Relaxed structures: La3Ir on amorphous HfO2

The learned potential PET-MAD made the oxide and the electrode by melting and quenching. DFT then relaxed the atoms toward forces of 0.1 eV/Å.

A periodic stack of oxide and electrode (Hf42Ir10La29O84), relaxed in r2SCAN:
165
Lattice="10.5 0 0 0 10.5 0 0 0 26.4171" pbc="T T T"
Hf 4.434 5.779 0.075
Hf 6.09 0.396 0.187
O 9.416 3.121 0.199
O 0.687 10.14 0.262
Hf 2.812 0.455 0.505
O 7.442 9.377 0.733
Hf 7.31 7.098 0.871
O 1.856 2.317 0.964
O 0.496 7.749 1.216
O 5.997 5.751 1.427
O 4.631 10.208 1.432
O 3.723 4.565 1.561
O 3.873 7.183 1.746
O 0.91 4.69 1.768
O 9.462 0.622 2.019
O 6.772 1.21 2.058
O 8.725 6.33 2.217
O 2.327 9.872 2.178
Hf 0.348 9.46 2.346
Hf 2.399 3.481 2.631
Hf 0.153 6.315 2.672
O 6.715 7.96 2.72
Hf 7.57 9.799 2.762
Hf 4.056 8.862 2.926
Hf 4.706 5.688 3.128
O 3.404 1.71 3.223
O 9.16 8.629 3.271
Hf 5.392 1.651 3.441
O 5.369 3.614 3.622
O 0.926 2.515 3.745
O 1.24 7.822 3.653
Hf 9.511 1.837 3.873
O 5.72 10.069 3.871
O 6.553 5.66 3.985
O 2.989 4.794 4.102
Hf 8.032 6.883 4.211
O 0.357 0.035 4.251
O 4.384 7.366 4.316
O 8.383 3.39 4.413
O 9.893 5.877 4.495
O 8.258 0.344 4.589
O 3.047 9.695 4.57
Hf 2.131 1.002 4.745
Hf 6.589 4.02 5.263
O 5.96 1.768 5.385
Hf 1.668 8.447 5.5
O 6.926 8.122 5.592
Hf 6.532 10.246 5.874
O 9.977 2.06 5.965
O 2.934 2.378 5.975
Hf 9.635 4.333 6.077
O 5.009 5.272 6.145
O 7.932 5.594 6.068
Hf 3.104 4.384 6.223
O 10.271 8.403 6.268
Hf 9.875 10.399 6.26
O 1.126 4.663 6.37
Hf 4.951 7.494 6.369
O 1.538 10.388 6.512
O 2.817 7.333 6.673
O 4.825 9.543 6.655
O 8.114 10.066 7.162
La 8.273 7.554 7.689
La 4.686 1.698 7.862
La 1.15 2.212 8.043
La 8.093 1.93 8.371
La 6.119 4.893 8.535
La 1.251 5.871 8.643
La 3.189 9.201 8.777
Ir 3.326 3.913 9.009
Ir 9.471 4.227 8.965
Ir 5.639 7.514 9.042
Ir 2.548 1.051 10.329
La 10.325 9.976 10.478
La 9.11 6.169 11.048
Ir 1.288 7.588 11.034
La 3.9 6.432 11.117
La 6.236 9.499 11.282
La 4.678 2.805 11.43
La 1.127 3.194 11.515
La 8.046 2.823 12.13
Ir 8.594 0.186 12.695
La 2.454 9.832 12.694
Ir 4.749 8.544 13.65
La 1.509 6.279 13.784
La 8.898 8.261 14.021
Ir 6.142 3.207 14.266
La 5.586 6.015 14.293
La 6.408 0.393 14.731
La 3.288 2.976 14.701
La 10.342 0.954 14.955
La 8.938 4.891 15.33
Ir 0.5 7.955 15.769
Ir 0.772 3.409 15.911
La 3.067 8.88 16.026
La 6.117 3.252 17.102
La 1.796 5.525 17.478
La 2.503 1.641 17.868
La 9.415 8.786 18.008
La 5.867 7.814 18.222
La 9.745 2.761 18.533
O 6.88 2.621 19.311
O 9.092 0.293 19.572
O 0.863 5.512 19.866
O 6.59 9.304 19.938
Hf 7.146 0.738 20.021
O 8.551 7.406 19.993
Hf 4.898 3.031 20.127
O 5.79 6.848 20.322
O 3.088 2.135 20.445
O 3.661 4.67 20.412
Hf 1.798 3.807 20.537
Hf 0.29 0.35 20.625
O 2.212 10.118 20.888
O 0.235 2.375 21.049
Hf 9.954 6.418 21.02
O 5.388 1.145 21.083
O 9.068 4.66 21.206
O 0.103 8.668 21.325
O 6.043 4.273 21.365
Hf 7.123 7.998 21.421
O 7.851 1.646 21.716
Hf 4.758 5.844 21.771
Hf 3.655 0.661 21.867
Hf 2.026 8.429 22.093
Hf 7.715 3.626 22.169
O 2.949 6.68 22.163
O 7.787 9.68 22.472
O 1.727 3.811 22.568
O 0.066 0.449 22.676
O 8.692 7.255 22.69
O 0.544 6.406 22.82
O 3.776 9.332 22.775
O 5.69 7.415 22.895
Hf 0.306 2.444 23.241
Hf 9.675 9.118 23.332
O 3.306 1.747 23.418
O 4.167 4.736 23.396
Hf 7.448 0.864 23.661
O 7.873 4.88 23.744
O 8.821 2.541 23.785
O 6.256 2.606 23.753
Hf 2.157 5.425 23.803
O 1.245 8.845 23.822
O 0.099 4.28 24.348
Hf 9.501 6.098 24.353
Hf 4.394 3.021 24.549
Hf 4.717 8.445 24.454
O 5.948 10.128 24.665
O 8.992 10.491 24.702
O 3.27 6.935 25.011
O 9.768 7.995 25.045
O 0.698 1.887 25.165
Hf 7.642 3.768 25.426
O 2.79 4.162 25.42
O 0.936 6.102 25.538
O 3.107 9.389 25.683
O 7.503 1.642 25.849
O 5.676 4.247 25.754
Hf 1.325 8.133 25.772
O 5.752 7.379 25.857
O 8.319 5.687 26.038
O 4.405 1.587 26.107
Hf 9.651 1.085 26.293
Hf 0.855 3.814 26.258

A periodic stack of oxide and electrode (Hf42Ir10La29O84), relaxed in r2SCAN:
165
Lattice="10.5 0 0 0 10.5 0 0 0 25.9368" pbc="T T T"
O 0.944 0.507 0.029
Hf 3.044 10.457 0.005
O 9.68 7.4 0.266
Hf 7.702 10.446 0.315
Hf 5.424 2.792 0.422
O 4.722 0.918 0.819
O 7.345 1.86 0.821
O 1.242 5.465 0.886
Hf 2.657 7.11 0.986
O 3.943 8.775 1.125
O 9.531 9.771 1.076
Hf 5.691 7.951 1.614
O 3.698 3.022 1.696
O 4.278 6.276 1.835
O 7.126 6.461 1.782
O 6.764 9.666 1.949
O 2.379 0.46 2.023
Hf 0.345 0.863 2.018
O 10.036 2.788 1.987
O 6.037 3.675 2.096
Hf 9.984 7.997 2.335
O 1.531 8.106 2.251
Hf 0.354 4.556 2.582
O 9.547 5.978 2.552
Hf 7.657 2.501 2.901
Hf 4.186 4.562 2.882
Hf 4.057 1.32 2.967
O 8.656 0.746 3.292
O 2.248 5.117 3.298
O 0.144 9.848 3.355
O 6.067 1.222 3.514
O 5.738 8.12 3.711
O 8.428 8.143 3.69
O 8.033 4.23 3.84
Hf 7.44 6.211 3.88
O 1.024 1.675 4.014
Hf 7.059 9.862 4.028
Hf 1.933 9.183 4.143
O 5.535 5.269 4.246
O 3.795 2.941 4.339
O 0.423 7.405 4.257
O 3.526 10.411 4.342
O 0.335 4.423 4.72
O 3.025 7.509 4.74
Hf 9.823 0.867 5.068
Hf 1.643 6.05 5.2
Hf 1.873 2.757 5.522
O 8.729 6.103 5.511
O 8.548 9.848 5.533
Hf 8.923 3.855 5.731
Hf 9.565 7.998 5.681
Hf 4.853 8.093 5.653
O 0.727 9.635 5.78
O 5.856 9.988 5.764
Hf 4.962 4.298 6
O 2.756 4.559 6.202
O 10.498 2.491 6.346
O 6.945 4.212 6.455
O 4.826 6.299 6.636
O 0.78 6.936 6.79
Hf 4.426 0.516 6.897
O 2.479 1.396 6.876
O 4.878 2.509 6.895
O 3.544 9.091 6.893
La 7.114 6.374 7.663
La 7.601 9.881 7.786
La 1.522 9.642 8.072
La 3.269 6.312 8.561
La 6.669 2.925 8.694
La 9.993 2.344 8.78
La 10.088 6.414 8.781
La 3.177 2.613 9.187
Ir 4.94 0.613 9.551
Ir 5.264 5.253 10.123
Ir 1.474 7.543 10.464
La 5.832 8.643 10.458
Ir 0.831 1.498 10.995
La 9.828 9.052 11.53
La 2.765 10.287 11.584
La 7.655 5.645 11.652
La 0.782 4.575 11.752
La 8.481 1.911 12.183
La 3.645 6.75 12.207
La 4.629 3.246 12.475
Ir 7.739 8.175 13.326
La 5.776 10.27 13.539
Ir 8.535 4.115 13.834
Ir 2.55 4.81 13.88
La 1.107 2.201 14.136
Ir 6.27 2.786 14.631
La 10.352 6.243 14.714
La 6.547 6.357 15.019
Ir 3.392 0.891 15.072
La 2.673 8.466 15.251
La 8.804 9.702 15.576
La 4.066 3.677 16.036
La 8.344 2.941 16.497
Ir 0.656 8.135 16.935
La 5.304 0.295 17.071
La 1.319 0.62 17.43
O 7.601 0.843 17.462
La 1.15 4.729 18.434
La 9.005 7.458 18.596
O 9.87 1.313 18.948
La 2.567 8.193 19.333
Hf 7.976 0.82 19.422
O 2.018 2.244 19.406
O 7.477 9.345 19.436
O 7.672 2.829 19.885
O 5.169 4.253 20.009
O 4.847 7.468 20.038
Hf 3.366 0.876 20.325
Hf 8.591 4.619 20.332
O 2.519 5.671 20.31
O 1.436 10.333 20.349
O 7.692 6.492 20.37
O 10.492 3.869 20.491
Hf 5.754 9.209 20.517
Hf 0.425 1.927 20.567
O 9.932 7.811 20.941
Hf 4.408 5.722 20.963
O 6.846 0.75 21.323
Hf 5.964 2.84 21.254
O 3.996 9.785 21.272
O 9.539 0.532 21.576
Hf 0.84 6.029 21.627
O 4.093 2.121 21.744
O 1.912 7.873 21.725
Hf 0.281 9.396 21.774
O 7.159 4.432 21.857
Hf 8.289 7.258 22.13
O 9.399 5.454 22.242
O 6.678 8.6 22.227
O 1.424 1.965 22.367
O 4.575 4.452 22.619
O 1.825 4.773 22.91
O 4.477 7.048 23
Hf 7.927 0.879 23.061
O 6.725 2.47 23.317
Hf 3.035 3.015 23.301
O 9.243 8.745 23.261
O 9.279 2.52 23.427
O 1.145 9.833 23.533
Hf 8.017 4.101 23.64
Hf 2.662 7.961 23.657
O 7.316 6.503 23.794
O 0.705 6.995 23.757
Hf 5.912 8.506 24.121
Hf 0.553 1.502 24.188
Hf 4.861 5.464 24.4
O 4.071 9.272 24.411
O 6.684 10.437 24.408
O 2.875 1.335 24.463
O 9.249 0.341 24.712
O 1.171 3.258 24.813
Hf 0.831 5.223 24.846
O 4.121 3.686 25.01
O 2.953 6.271 24.979
Hf 10.329 8.993 25.031
O 9.294 5.014 25.061
O 6.624 4.485 25.231
O 5.518 6.989 25.576
O 1.836 8.56 25.572
O 7.328 8.443 25.722
Hf 7.875 6.382 25.831

A periodic stack of oxide and electrode (Hf42Ir10La29O84), relaxed in r2SCAN:
165
Lattice="10.5 0 0 0 10.5 0 0 0 26.1704" pbc="T T T"
Hf 1.046 3.475 0.053
O 6.257 1.272 0.336
Hf 5.999 9.705 0.767
O 2.884 3.244 1.031
O 9.502 6.424 0.962
O 7.075 5.515 1.14
O 8.606 1.654 1.152
O 9.598 9.127 1.151
Hf 10.286 0.56 1.298
O 1.802 6.002 1.379
O 4.344 6.08 1.39
O 7.242 8.052 1.445
Hf 0.592 7.689 1.452
O 1.8 9.5 1.51
O 3.978 0.502 1.643
O 10.377 3.815 1.591
O 5.239 3.088 1.803
Hf 8.723 4.758 2.114
O 4.907 8.543 2.086
Hf 6.752 1.87 2.382
O 1.278 1.371 2.49
Hf 6.032 6.737 2.504
O 6.966 10.37 2.51
Hf 3.397 2.247 2.889
Hf 8.494 9.02 2.9
Hf 2.988 5.782 3.023
Hf 3.412 9.433 3.02
O 9.655 0.16 3.325
O 2.315 7.724 3.31
O 10.253 7.977 3.327
O 8.086 3.019 3.379
O 9.436 5.559 3.744
O 6.827 5.261 3.793
O 5.293 1.69 3.884
O 3.821 4.063 3.946
O 7.466 7.731 4.044
O 4.597 6.559 4.067
O 2.982 0.576 4.199
Hf 0.782 0.85 4.382
O 1.712 2.822 4.381
O 1.538 5.481 4.52
Hf 0.009 4.001 4.657
O 4.575 9.199 4.723
Hf 0.916 7.609 4.968
Hf 5.383 4.775 5.148
Hf 8.168 6.244 5.304
O 9.945 2.046 5.353
O 0.935 9.598 5.399
Hf 7.863 2.315 5.454
Hf 4.815 0.554 5.648
O 6.918 0.609 5.784
O 8.878 4.321 5.927
Hf 2.6 3.811 6.009
O 9.847 7.075 6.099
Hf 4.503 7.669 6.065
O 6.309 3.365 6.157
O 6.298 6.359 6.26
O 2.506 7.599 6.271
O 3.654 2.108 6.404
O 3.911 5.359 6.47
La 2.056 9.415 7.771
La 10.194 3.188 7.915
La 7.398 10.125 7.944
O 2.115 3.76 7.964
Ir 4.776 9.49 8.02
La 9.846 7.11 8.588
La 6.686 3.082 8.654
La 3.502 1.964 8.852
La 3.084 5.752 8.912
La 6.431 6.709 8.869
Ir 8.688 4.945 9.895
Ir 1.407 7.683 10.343
Ir 5.073 4.303 10.432
La 3.853 8.7 10.987
La 0.283 10.236 11.028
La 0.516 4.984 11.48
La 7.049 10.228 11.705
La 7.706 3.136 12.013
La 8.156 6.826 12.157
La 3.453 2.027 12.443
Ir 2.342 10.213 13.192
La 4.958 5.218 13.513
La 1.734 7.619 14.022
La 9.911 0.508 14.306
La 5.214 8.929 14.33
Ir 7.65 4.617 14.409
La 0.081 4.042 14.915
La 6.595 1.96 15.47
La 8.636 7.247 15.685
Ir 7.503 9.844 15.723
Ir 4.061 6.574 15.949
La 2.579 0.496 16.04
Ir 0.328 9.071 16.051
Ir 0.517 2.079 16.924
La 5.977 5.121 17.212
La 2.697 4.084 17.763
La 5.635 8.699 17.796
La 1.948 7.59 17.865
La 9.308 10.392 18.133
La 9.391 3.665 18.355
O 4.546 4.411 19.448
O 3.681 8.08 19.539
O 6.327 6.777 19.739
O 0.884 10.222 19.655
O 0.642 7.373 19.823
O 1.351 3.694 19.854
O 7.136 3.375 19.973
O 5.854 9.676 20.012
Hf 1.184 1.679 20.121
O 9.622 1.867 20.255
O 9.459 5.178 20.332
Hf 4.251 6.259 20.392
O 8.796 9.16 20.406
Hf 7.474 5.279 20.573
Hf 0.971 5.557 20.667
O 3.561 1.147 20.795
Hf 5.033 2.894 20.788
Hf 4.011 9.538 20.936
Hf 7.049 8.413 21.008
Hf 0.237 8.905 21.007
Hf 8.157 2.327 21.595
O 2.842 5.647 21.699
O 6.305 1.741 21.756
O 5.664 4.876 21.774
O 5.002 7.825 21.834
O 2.206 8.997 21.843
O 7.94 6.732 22.01
O 1.282 1.372 22.12
O 8.08 4.161 22.43
O 0.394 7.165 22.427
O 3.844 3.116 22.461
O 0.548 4.653 22.63
O 6.958 9.256 22.804
O 4.378 10.13 22.912
Hf 3.181 1.265 23.027
O 10.323 9.672 23.004
Hf 9.392 5.865 23.142
O 8.77 1.333 23.263
Hf 2.463 4.447 23.325
Hf 1.516 8.37 23.69
Hf 6.312 4.857 23.754
Hf 5.236 8.469 23.864
Hf 0.288 1.28 24.024
O 1.887 2.689 24.134
O 3.357 7.359 24.053
Hf 8.489 9.655 24.056
O 1.984 10.332 24.247
O 9.193 7.615 24.452
O 6.014 6.663 24.582
O 8.154 5.286 24.658
O 6.418 3.145 24.778
O 4.221 4.658 24.834
O 3.902 1.435 25.079
O 9.915 2.88 25.06
O 1.682 5.13 25.117
O 6.96 8.848 25.326
O 9.677 0.207 25.389
Hf 7.998 1.849 25.373
O 1.558 7.864 25.712
O 4.393 9.238 25.659
Hf 3.116 6.344 25.876
Hf 7.889 6.945 25.879
Hf 4.754 2.933 26.042
Hf 2.808 10.492 26.146
O 1.222 1.367 26.155

A periodic stack of oxide and electrode (Hf42Ir10La29O84), relaxed in r2SCAN:
165
Lattice="10.5 0 0 0 10.5 0 0 0 25.6921" pbc="T T T"
O 10.014 1.012 0.102
O 5.225 0.83 0.404
Hf 3.818 7.668 0.534
O 9.263 9.001 0.491
Hf 3.823 2.4 0.573
O 0.871 4.872 0.718
O 1.87 1.832 0.886
O 4.735 5.86 0.917
Hf 7.65 7.701 0.854
O 9.015 3.541 1.017
O 9.507 6.651 1.17
O 7.622 0.395 1.34
O 5.64 8.394 1.26
O 3.253 9.584 1.268
O 2.115 7.004 1.381
O 6.078 3.459 1.498
O 7.15 5.809 1.817
Hf 7.775 2.37 2.019
O 0.868 9.938 1.981
Hf 5.666 10.334 2.077
O 3.514 3.798 2.179
Hf 9.402 9.94 2.384
O 4.055 1.286 2.502
Hf 9.325 5.135 2.501
Hf 1.981 5.224 2.524
O 7.748 8.649 2.701
Hf 5.377 5.193 2.851
O 9.352 1.323 3.005
O 0.318 3.893 3.019
Hf 2.59 10.395 3.064
O 3.699 6.277 3.257
O 0.631 6.394 3.529
O 1.701 1.648 3.631
O 8.095 3.577 3.611
O 6.443 1.14 3.704
O 4.761 9.397 3.675
Hf 3.493 2.66 4.095
O 5.299 3.727 4.333
O 8.675 6.047 4.252
O 5.922 6.752 4.33
O 2.314 8.828 4.334
O 9.698 8.902 4.262
Hf 10.457 2.359 4.393
O 2.414 4.319 4.461
Hf 7.65 7.777 4.599
Hf 4.076 7.686 4.681
Hf 0.749 7.749 4.983
O 3.647 0.811 5.065
Hf 6.989 2.784 5.234
O 7.393 9.657 5.401
Hf 5.525 10.487 5.393
O 8.741 1.758 5.688
O 10.376 3.961 5.783
O 2.721 6.748 5.885
Hf 9.316 10.314 5.97
Hf 1.707 4.928 6.198
Hf 8.96 5.44 6.233
O 4.65 8.866 6.294
O 5.862 1.651 6.476
O 0.284 6.428 6.494
O 8.274 7.316 6.463
O 7.424 4.193 6.587
O 0.41 9.136 6.556
La 2.244 0.137 6.94
La 10.27 2.421 7.9
La 4.15 3.205 8.013
La 3.777 7.228 8.24
La 10.023 7.94 8.523
La 7.457 4.511 9.261
Ir 2.326 1.74 9.447
La 7.007 0.71 9.811
La 1.02 4.928 10.02
Ir 4.967 5.328 9.973
Ir 1.737 8.054 10.158
Ir 9.17 2.813 10.472
La 6.796 7.613 10.928
La 3.624 9.926 11.021
La 0.219 0.564 11.097
La 3.994 2.889 11.575
Ir 8.943 5.56 11.732
La 3.477 6.454 11.998
Ir 5.766 0.652 12.407
La 0.086 7.657 12.679
La 7.781 2.663 12.893
Ir 5.264 8.293 13.198
La 0.156 4.097 13.604
La 7.775 9.552 13.829
Ir 10.107 0.302 13.934
La 7.12 6.033 14.118
La 1.994 1.182 14.723
La 3.723 4.389 14.933
La 5.325 1.186 15.221
Ir 1.441 6.331 15.206
Ir 7.362 3.642 15.519
La 3.623 7.979 15.517
La 9.014 1.575 16.354
La 0.104 8.854 16.405
La 9.669 5.124 17.073
La 2.405 4.467 17.742
La 6.1 4.549 17.882
La 6.52 8.583 18.031
La 3.174 0.326 18.063
O 9.47 2.326 18.531
O 8.257 4.735 19.003
O 0.861 9.732 18.983
Hf 0.489 1.283 19.441
O 4.235 8.669 19.418
O 4.161 4.726 19.538
O 2.18 6.628 19.471
O 6.273 6.689 19.666
O 6.333 2.828 19.793
Hf 0.65 7.912 19.99
O 6.66 9.95 19.977
Hf 8.328 3.012 20.145
Hf 4.143 6.677 20.134
O 3.97 0.931 20.323
Hf 8.223 6.344 20.331
O 9.069 8.347 20.44
O 9.238 0.789 20.535
Hf 4.412 2.942 20.474
O 10.326 6.032 20.57
Hf 1.314 4.671 20.818
O 10.434 3.134 20.9
Hf 4.873 9.748 20.993
Hf 8.16 9.838 21.336
O 1.182 0.941 21.393
O 8.216 4.64 21.533
O 1.348 8.284 21.738
O 2.861 5.891 21.916
O 4.665 7.68 21.881
O 2.736 3.226 21.958
O 7.98 2.148 22.065
O 5.165 3.975 22.108
O 7.766 6.962 22.323
Hf 10.066 1.742 22.473
O 6.339 9.54 22.518
O 3.422 9.826 22.519
Hf 2.691 1.243 22.699
O 4.881 1.388 22.733
Hf 2.749 7.849 23.035
Hf 6.413 2.746 23.139
O 9.173 10.412 23.102
Hf 8.754 5.284 23.383
Hf 3.57 4.651 23.514
Hf 6.23 7.549 23.457
O 10.016 3.44 23.743
O 1.021 1.304 23.915
O 10.338 6.26 23.943
O 5.235 5.856 23.973
Hf 5.182 10.465 24.239
O 6.934 1.145 24.34
O 7.501 3.979 24.285
O 4.451 8.474 24.428
O 2.694 6.378 24.529
O 3.27 0.722 24.696
O 4.968 3.412 24.775
O 2.462 3.486 24.774
O 1.565 8.652 24.781
O 7.51 6.439 24.878
O 7.02 8.96 24.861
Hf 8.44 10.495 24.983
Hf 0.483 3.029 25.513
Hf 6.238 4.888 25.612
Hf 0.677 6.837 25.616
Hf 1.495 0.009 25.688

A periodic stack of oxide and electrode (Hf42Ir10La29O84), relaxed in r2SCAN:
165
Lattice="10.5 0 0 0 10.5 0 0 0 25.9792" pbc="T T T"
Hf 1.129 0.956 0.305
O 7.752 4.695 0.436
Hf 10.044 8.522 0.525
Hf 7.76 0.974 0.584
O 9.644 1.823 0.632
O 5.78 1.546 0.826
O 0.145 4.306 0.912
O 8.617 7.227 1.131
O 6.237 6.679 1.321
O 8.421 9.736 1.378
O 2.37 5.262 1.547
O 0.749 9.876 1.565
O 5.467 4.097 1.686
O 5.657 9.534 1.701
O 1.379 2.086 1.988
Hf 7.166 8.227 2.179
Hf 7.148 5.125 2.324
O 0.456 7.461 2.267
Hf 9.893 2.8 2.42
O 7.747 2.411 2.464
Hf 0.7 5.507 2.541
O 3.872 1.097 2.808
Hf 5.415 2.416 2.787
O 3.315 8.823 2.835
O 9.165 4.69 2.983
Hf 1.442 8.98 3.288
O 7.572 6.666 3.619
Hf 4.77 9.915 3.597
Hf 2.33 2.173 3.803
O 1.056 3.853 3.751
O 9.72 1.625 3.996
O 6.636 9.003 4.026
O 6.184 1.064 4.103
O 4.074 3.201 4.235
O 6.655 4.109 4.165
O 1.679 0.265 4.25
Hf 7.767 2.24 4.736
O 10.007 9.222 4.663
O 1.89 7.92 5.009
Hf 8.499 5.549 5.078
O 0.083 5.894 5.056
Hf 8.009 9.217 5.401
O 4.309 9.512 5.538
Hf 0.14 0.611 5.617
O 1.429 2.212 5.705
O 9.045 3.627 5.672
Hf 5.02 4.344 5.798
O 4.853 6.377 5.891
O 8.514 0.675 5.965
Hf 0.896 4.146 6.04
O 8.617 7.41 6.067
Hf 0.258 7.709 6.198
O 6.322 2.645 6.278
O 2.809 4.551 6.348
Hf 3.557 7.816 6.324
O 7.027 9.326 7.098
O 0.266 9.655 7.106
La 5.31 0.4 7.444
O 1.756 7.217 7.444
La 6.578 6.981 7.841
La 7.864 3.46 7.883
La 8.898 0.043 8.669
La 2.917 5.413 8.719
Ir 4.327 8.272 8.997
La 1.719 8.919 9.306
La 9.825 6.027 9.593
Ir 6.722 1.37 9.932
La 0.973 2.66 9.947
La 5.804 4.061 10.652
La 6.654 8.906 10.957
Ir 0.299 0.238 11.067
La 4.079 0.84 11.084
Ir 1.413 5.882 11.282
Ir 7.615 6.366 11.316
Ir 3.142 3.653 11.838
La 3.813 7.056 11.947
La 8.504 1.406 12.225
La 10.038 8.293 12.561
La 9.526 4.835 13.031
La 1.603 1.823 13.384
La 4.98 3.179 14.053
La 6.846 6.763 14.155
La 5.621 9.98 14.407
La 2.204 5.423 14.681
Ir 7.322 4.087 15.185
Ir 10.18 7.068 15.183
La 2.067 9.013 15.191
Ir 3.632 0.928 15.679
La 8.632 1.845 15.682
Ir 4.106 7.287 15.78
La 8.949 8.744 16.948
La 9.264 5.21 17.093
La 1.703 2.15 17.359
La 5.585 5.593 17.431
La 5.226 2.425 17.509
La 5.023 9.233 17.786
O 7.61 6.908 18.096
La 2.343 5.932 18.224
O 9.19 3.887 19.341
O 0.227 6.314 19.305
O 2.513 1.451 19.494
O 9.162 8.526 19.461
O 5.222 7.188 19.584
O 6.75 9.481 19.733
O 7.596 1.452 19.866
Hf 7.377 3.46 19.959
Hf 7.282 7.478 19.967
O 5.248 2.743 20.096
O 4.15 9.677 20.198
Hf 0.291 4.498 20.293
O 2.161 8.238 20.314
Hf 5.565 0.677 20.521
Hf 3.215 3.096 20.563
O 0.303 10.083 20.555
Hf 8.612 10.277 20.629
O 2.511 5.126 20.68
Hf 0.217 7.902 20.687
O 7.097 5.541 20.791
Hf 2.319 10.454 20.755
Hf 4.039 7.711 21.112
O 0.926 2.819 21.322
O 3.872 1.272 21.692
O 8.199 8.463 21.73
O 0.324 5.924 21.891
O 7.395 3.279 21.96
O 6.847 0.246 22.093
O 9.257 0.776 22.313
O 4.568 5.86 22.282
O 5.094 8.591 22.532
O 3.055 3.476 22.701
Hf 6.472 5.005 22.691
Hf 2.295 5.36 22.741
O 0.303 8.315 22.707
O 2.764 7.452 22.829
O 1.931 0.229 22.857
Hf 0.415 1.746 22.907
Hf 7.633 1.795 23.353
O 6.674 6.961 23.357
Hf 7.021 9.047 23.412
O 9.439 2.791 23.668
O 5.607 2.879 23.671
O 8.327 5.234 23.719
Hf 9.94 6.64 23.743
Hf 3.711 1.807 23.849
Hf 1.668 8.936 24.045
Hf 4.58 7.093 24.098
O 5.069 0.353 24.22
O 0.694 4.912 24.245
O 3.122 5.67 24.648
O 8.658 8.059 24.575
O 7.676 0.138 24.707
O 1.392 2.348 24.703
O 5.714 5.357 24.819
O 0.26 10.094 25.045
O 3.419 8.494 25.112
Hf 9.367 4.093 25.236
O 0.742 7.528 25.206
O 5.982 8.385 25.185
O 7.596 2.644 25.25
Hf 7.459 6.547 25.428
O 3.757 3.133 25.547
O 2.958 0.498 25.64
Hf 5.771 3.53 25.695
Hf 2.153 4.38 25.781
Hf 4.654 9.903 25.889
